Relaxed surfaces of Ta9S5 (P4/nmm)

Miller indices refer to the conventional cell with roughly a = 3.3 Å, c = 44.0 Å. A slab's termination, or an adsorbate's site, needn't be the most stable one. Unless it was free, the lattice is the bulk crystal's, which may come from another functional.

A (001) slab (10 S and 18 Ta atoms), relaxed in r2SCAN:
28
Lattice="3.3177 0 0 0 3.3177 0 0 0 57.1744" pbc="T T F"
S 2.488 2.488 7.429
Ta 0.829 0.829 8.453
Ta 2.488 2.488 10.127
Ta 0.829 0.829 11.671
Ta 2.488 2.488 13.364
S 0.829 0.829 14.358
S 2.488 2.488 17.077
Ta 0.829 0.829 18.114
Ta 2.488 2.488 19.732
Ta 0.829 0.829 21.349
S 2.488 2.488 22.387
S 0.829 0.829 25.127
Ta 2.488 2.488 26.125
Ta 0.829 0.829 27.815
Ta 2.488 2.488 29.359
Ta 0.829 0.829 31.05
S 2.488 2.488 32.047
S 0.829 0.829 34.787
Ta 2.488 2.488 35.825
Ta 0.829 0.829 37.442
Ta 2.488 2.488 39.061
S 0.829 0.829 40.097
S 2.488 2.488 42.817
Ta 0.829 0.829 43.811
Ta 2.488 2.488 45.504
Ta 0.829 0.829 47.048
Ta 2.488 2.488 48.721
S 0.829 0.829 49.745

A (110) slab (50 S and 90 Ta atoms), relaxed in r2SCAN:
140
Lattice="4.692 0 0 0 44.8453 0 0 0 24.284" pbc="T T F"
S 0 3.166 7.215
S 2.346 6.387 7.211
S 2.346 11.288 7.21
S 0 14.497 7.21
S 2.346 20.831 7.209
S 0 24.014 7.209
S 2.346 30.348 7.21
S 0 33.557 7.21
S 0 38.459 7.211
S 2.346 41.679 7.215
Ta 0 0.688 7.498
Ta 0 16.974 7.499
Ta 2.346 18.353 7.502
Ta 0 26.493 7.502
Ta 2.346 27.871 7.499
Ta 2.346 44.157 7.498
Ta 2.346 2.368 7.635
Ta 2.346 8.838 7.577
Ta 2.346 15.294 7.636
Ta 0 20.034 7.632
Ta 2.346 24.812 7.632
Ta 0 29.551 7.636
Ta 0 36.007 7.577
Ta 0 42.477 7.635
Ta 0 7.278 7.676
Ta 0 10.398 7.676
Ta 2.346 34.448 7.676
Ta 2.346 37.567 7.676
Ta 2.346 7.089 9.747
Ta 2.346 10.587 9.746
Ta 0 34.258 9.746
Ta 0 37.756 9.747
Ta 2.346 0.804 9.83
Ta 0 2.531 9.785
S 2.346 3.556 9.827
S 0 6.049 9.835
S 0 11.628 9.833
S 2.346 14.105 9.826
Ta 0 15.125 9.782
Ta 2.346 16.855 9.831
Ta 0 18.463 9.831
Ta 2.346 20.192 9.785
S 0 21.214 9.819
S 2.346 23.632 9.819
Ta 0 24.654 9.785
Ta 2.346 26.382 9.831
Ta 0 27.99 9.831
Ta 2.346 29.721 9.782
S 0 30.74 9.826
S 2.346 33.218 9.833
S 2.346 38.797 9.835
S 0 41.289 9.827
Ta 2.346 42.314 9.785
Ta 0 44.041 9.83
Ta 0 8.838 9.858
Ta 2.346 36.008 9.858
Ta 0 0.794 12.142
Ta 2.346 2.51 12.142
S 0 3.483 12.142
S 2.346 6.183 12.142
Ta 0 7.152 12.142
Ta 2.346 8.838 12.142
Ta 0 10.524 12.142
S 2.346 11.492 12.142
S 0 14.178 12.142
Ta 2.346 15.148 12.142
Ta 0 16.863 12.142
Ta 2.346 18.451 12.142
Ta 0 20.172 12.142
S 2.346 21.142 12.142
S 0 23.704 12.142
Ta 2.346 24.674 12.142
Ta 0 26.395 12.142
Ta 2.346 27.982 12.142
Ta 0 29.698 12.142
S 2.346 30.668 12.142
S 0 33.353 12.142
Ta 2.346 34.321 12.142
Ta 0 36.008 12.142
Ta 2.346 37.693 12.142
S 0 38.662 12.142
S 2.346 41.362 12.142
Ta 0 42.335 12.142
Ta 2.346 44.052 12.142
S 0 6.049 14.449
Ta 0 8.838 14.426
Ta 2.346 36.008 14.426
S 2.346 38.797 14.449
Ta 2.346 0.804 14.454
Ta 0 2.531 14.499
S 2.346 3.556 14.457
Ta 2.346 7.089 14.537
Ta 2.346 10.587 14.538
S 0 11.628 14.451
S 2.346 14.105 14.458
Ta 0 15.125 14.502
Ta 2.346 16.855 14.453
Ta 0 18.463 14.453
Ta 2.346 20.192 14.499
S 0 21.214 14.465
S 2.346 23.632 14.465
Ta 0 24.654 14.499
Ta 2.346 26.382 14.453
Ta 0 27.99 14.453
Ta 2.346 29.721 14.502
S 0 30.74 14.458
S 2.346 33.218 14.451
Ta 0 34.258 14.538
Ta 0 37.756 14.537
S 0 41.289 14.457
Ta 2.346 42.314 14.499
Ta 0 44.041 14.454
Ta 2.346 2.368 16.649
Ta 0 7.278 16.608
Ta 0 10.398 16.608
Ta 2.346 15.294 16.648
Ta 0 29.551 16.648
Ta 2.346 34.448 16.608
Ta 2.346 37.567 16.608
Ta 0 42.477 16.649
Ta 2.346 8.838 16.707
Ta 0 20.034 16.652
Ta 2.346 24.812 16.652
Ta 0 36.007 16.707
Ta 0 0.688 16.786
Ta 0 16.974 16.785
Ta 2.346 18.353 16.782
Ta 0 26.493 16.782
Ta 2.346 27.871 16.785
Ta 2.346 44.157 16.786
S 0 3.166 17.069
S 2.346 6.387 17.073
S 2.346 11.288 17.074
S 0 14.497 17.074
S 2.346 20.831 17.075
S 0 24.014 17.075
S 2.346 30.348 17.074
S 0 33.557 17.074
S 0 38.459 17.073
S 2.346 41.679 17.069

A (111) slab (50 S and 90 Ta atoms), relaxed in r2SCAN:
140
Lattice="4.692 0 0 2.346 45.3942 0 0 0 30.7248" pbc="T T F"
S 4.692 24.967 7.579
Ta 2.346 25.585 8.254
Ta 4.692 27.184 8.728
Ta 2.346 28.444 9.239
S 2.346 30.844 9.807
S 2.346 23.676 9.877
Ta 4.692 30.03 9.946
S 4.691 32.834 10.084
Ta 4.692 24.665 10.192
S 2.346 1.044 10.312
S 4.692 4.316 10.385
S 4.691 37.604 10.381
S 2.346 40.151 10.469
S 4.692 9.222 10.718
Ta 2.345 33.55 10.682
Ta 4.691 35.175 10.748
Ta 4.692 43.982 10.716
Ta 4.692 0.265 10.786
Ta 2.346 42.605 10.758
Ta 2.346 5.19 10.907
Ta 4.692 6.74 10.893
Ta 2.346 26.222 10.864
Ta 2.345 36.75 10.873
Ta 4.692 40.888 10.912
Ta 2.346 8.278 11.098
Ta 4.692 27.731 11.432
S 2.346 14.117 11.693
S 4.692 22.888 12.016
Ta 2.346 29.379 12.036
Ta 4.692 14.733 12.371
Ta 2.346 23.8 12.421
S 4.692 30.301 12.435
S 2.345 32.236 12.795
Ta 4.691 33.175 12.769
Ta 2.346 0.485 12.915
S 4.692 1.496 12.934
Ta 2.346 16.331 12.857
Ta 2.345 35.024 12.945
S 2.346 3.865 12.986
Ta 4.692 4.895 12.959
Ta 4.692 25.389 13.01
Ta 4.691 36.874 12.982
Ta 2.346 44.15 13.04
S 2.345 37.812 13.084
S 4.692 39.771 13.125
Ta 2.346 40.764 13.071
Ta 4.692 42.537 13.072
Ta 2.346 6.625 13.204
Ta 4.692 8.33 13.168
S 2.346 9.391 13.34
Ta 4.692 17.591 13.347
Ta 2.346 26.865 13.598
S 4.692 19.973 13.935
S 4.692 12.812 13.982
Ta 2.346 19.203 14.11
S 2.346 21.953 14.113
Ta 4.692 28.463 14.189
Ta 2.346 13.804 14.31
Ta 4.692 22.846 14.585
S 2.346 29.364 14.599
Ta 4.692 15.363 14.983
Ta 2.346 33.214 15.139
Ta 2.346 24.525 15.173
S 4.692 32.219 15.155
Ta 4.692 34.883 15.214
Ta 4.692 0.53 15.302
S 2.346 1.464 15.253
S 4.692 3.877 15.286
Ta 2.346 36.578 15.34
Ta 4.692 44.193 15.345
Ta 2.346 4.815 15.384
S 4.692 37.516 15.439
Ta 4.692 40.864 15.423
Ta 2.346 42.594 15.38
Ta 4.692 6.51 15.511
S 2.346 39.929 15.472
Ta 2.346 8.179 15.586
S 4.692 9.175 15.57
Ta 2.346 16.868 15.552
Ta 4.692 26.03 15.742
S 2.346 12.03 16.126
Ta 4.692 18.548 16.14
Ta 2.346 27.589 16.415
Ta 4.692 12.93 16.536
S 2.346 19.441 16.612
Ta 2.346 22.191 16.615
S 4.692 28.581 16.743
S 4.692 21.42 16.79
Ta 2.346 14.528 17.127
Ta 4.692 23.802 17.378
S 2.346 32.002 17.385
Ta 2.346 34.768 17.521
S 4.692 1.622 17.6
S 2.347 3.581 17.64
Ta 4.692 33.063 17.557
Ta 2.346 0.629 17.654
Ta 4.693 4.519 17.743
Ta 4.692 16.004 17.715
S 2.346 37.528 17.738
Ta 4.692 42.637 17.685
Ta 2.346 44.251 17.652
Ta 2.347 6.369 17.78
Ta 4.692 36.498 17.766
S 4.692 39.898 17.791
Ta 2.346 40.908 17.81
S 2.347 9.157 17.93
Ta 2.346 25.062 17.868
Ta 4.693 8.218 17.956
S 4.692 11.092 18.29
Ta 2.346 17.593 18.304
Ta 4.692 26.66 18.353
Ta 2.346 12.014 18.689
S 4.692 18.506 18.709
S 2.346 27.276 19.032
Ta 4.692 13.662 19.293
Ta 2.346 33.115 19.627
Ta 4.692 0.505 19.812
Ta 4.692 34.653 19.832
Ta 2.346 36.203 19.817
Ta 2.347 4.644 19.852
Ta 2.346 15.172 19.861
Ta 4.692 41.129 19.939
Ta 4.693 6.218 19.977
Ta 2.347 7.843 20.043
S 4.692 32.172 20.007
Ta 2.346 42.806 20.009
Ta 4.692 44.183 19.966
S 2.346 1.242 20.256
S 4.693 3.789 20.344
S 4.692 37.077 20.34
S 2.346 40.35 20.413
Ta 4.692 16.729 20.532
S 4.693 8.559 20.641
Ta 4.692 11.364 20.779
S 2.346 17.717 20.848
S 2.346 10.55 20.918
Ta 2.346 12.949 21.486
Ta 4.692 14.209 21.996
Ta 2.346 15.809 22.471
S 4.692 16.426 23.145

A (112) slab (50 S and 90 Ta atoms), relaxed in r2SCAN:
140
Lattice="4.692 0 0 0 45.0901 0 0 0 26.6261" pbc="T T F"
S 0 33.54 7.361
S 2.346 14.244 7.484
S 0 38.409 7.796
Ta 2.346 34.39 7.9
Ta 0 15.003 7.98
Ta 2.346 16.678 8.043
Ta 0 35.949 7.956
S 2.346 41.302 8.097
Ta 0 18.04 8.223
S 0 20.533 8.243
Ta 2.346 37.495 8.203
Ta 2.346 19.691 8.563
S 2.346 23.63 8.602
Ta 0 42.027 8.612
Ta 2.346 43.725 8.641
S 0 2.493 8.655
Ta 0 0.009 8.764
Ta 2.346 1.677 9.032
S 2.346 5.544 8.953
Ta 0 24.371 9.112
Ta 2.346 26.056 9.187
Ta 0 27.422 9.357
S 0 29.922 9.409
Ta 0 6.37 9.523
S 2.346 10.411 9.505
Ta 2.346 7.932 9.598
Ta 2.346 29.072 9.701
Ta 0 9.47 9.863
S 2.346 32.905 9.915
Ta 0 33.983 9.932
S 0 13.521 10.003
Ta 2.346 14.561 10.101
Ta 2.346 35.697 10.219
Ta 0 16.246 10.349
Ta 0 37.484 10.291
Ta 2.346 17.838 10.548
S 2.346 38.47 10.467
Ta 0 19.557 10.717
S 0 40.649 10.676
Ta 2.346 41.656 10.731
S 2.346 20.562 10.884
Ta 0 43.397 10.945
S 0 22.929 11.136
Ta 2.346 45.004 11.089
Ta 0 1.657 11.18
Ta 2.346 23.946 11.235
S 2.346 2.655 11.31
S 0 4.926 11.527
Ta 0 25.654 11.489
Ta 2.346 5.946 11.567
Ta 2.346 27.244 11.686
Ta 0 7.693 11.868
Ta 2.346 9.426 11.934
Ta 0 28.945 11.865
S 2.346 29.952 12.036
S 0 10.458 12.153
S 0 32.787 12.203
S 2.346 13.255 12.295
Ta 2.346 33.773 12.313
Ta 0 14.254 12.432
Ta 0 35.446 12.489
Ta 2.346 15.948 12.64
Ta 2.346 37.14 12.665
Ta 0 17.522 12.844
S 0 38.077 12.775
S 2.346 40.534 13.007
Ta 2.346 19.229 13.052
Ta 0 41.472 13.087
S 0 20.189 13.176
Ta 2.346 43.196 13.24
S 2.346 22.704 13.45
Ta 0 44.787 13.386
Ta 2.346 1.421 13.539
S 0 2.359 13.619
Ta 0 23.664 13.574
Ta 2.346 25.372 13.782
S 2.346 4.816 13.851
Ta 0 5.753 13.962
Ta 0 26.945 13.986
Ta 2.346 7.447 14.137
Ta 2.346 28.639 14.194
Ta 0 9.12 14.313
S 0 29.638 14.331
S 2.346 10.106 14.423
S 2.346 32.435 14.473
S 0 12.941 14.59
Ta 0 33.467 14.692
Ta 2.346 13.948 14.762
Ta 2.346 35.201 14.758
Ta 0 15.649 14.94
Ta 2.346 17.239 15.137
Ta 0 36.947 15.059
S 2.346 37.967 15.099
S 0 40.238 15.316
Ta 0 18.947 15.391
Ta 2.346 41.236 15.447
S 2.346 19.964 15.49
Ta 0 42.979 15.537
S 0 22.331 15.742
Ta 2.346 44.586 15.682
Ta 0 1.237 15.896
Ta 2.346 23.336 15.909
S 2.346 2.244 15.95
Ta 0 25.055 16.079
S 0 4.423 16.159
Ta 2.346 5.409 16.335
Ta 2.346 26.647 16.277
Ta 0 7.196 16.407
Ta 0 28.332 16.525
S 2.346 29.372 16.623
Ta 2.346 8.91 16.694
S 0 9.988 16.711
Ta 2.346 33.423 16.763
Ta 0 13.821 16.926
Ta 0 34.961 17.028
S 0 32.482 17.121
Ta 2.346 36.523 17.103
S 2.346 12.971 17.217
Ta 2.346 15.471 17.269
Ta 0 16.837 17.439
Ta 2.346 18.522 17.514
Ta 0 41.216 17.594
S 0 37.349 17.674
Ta 2.346 42.884 17.862
Ta 2.346 0.866 18.014
S 0 19.263 18.024
S 2.346 40.4 17.971
Ta 0 44.258 17.985
Ta 0 23.202 18.063
Ta 0 5.398 18.423
S 2.346 22.36 18.383
Ta 2.346 24.853 18.403
S 0 1.591 18.53
Ta 0 26.215 18.583
Ta 2.346 27.89 18.646
Ta 2.346 6.944 18.67
Ta 0 8.503 18.727
S 2.346 4.484 18.83
S 0 28.649 19.142
S 2.346 9.353 19.266
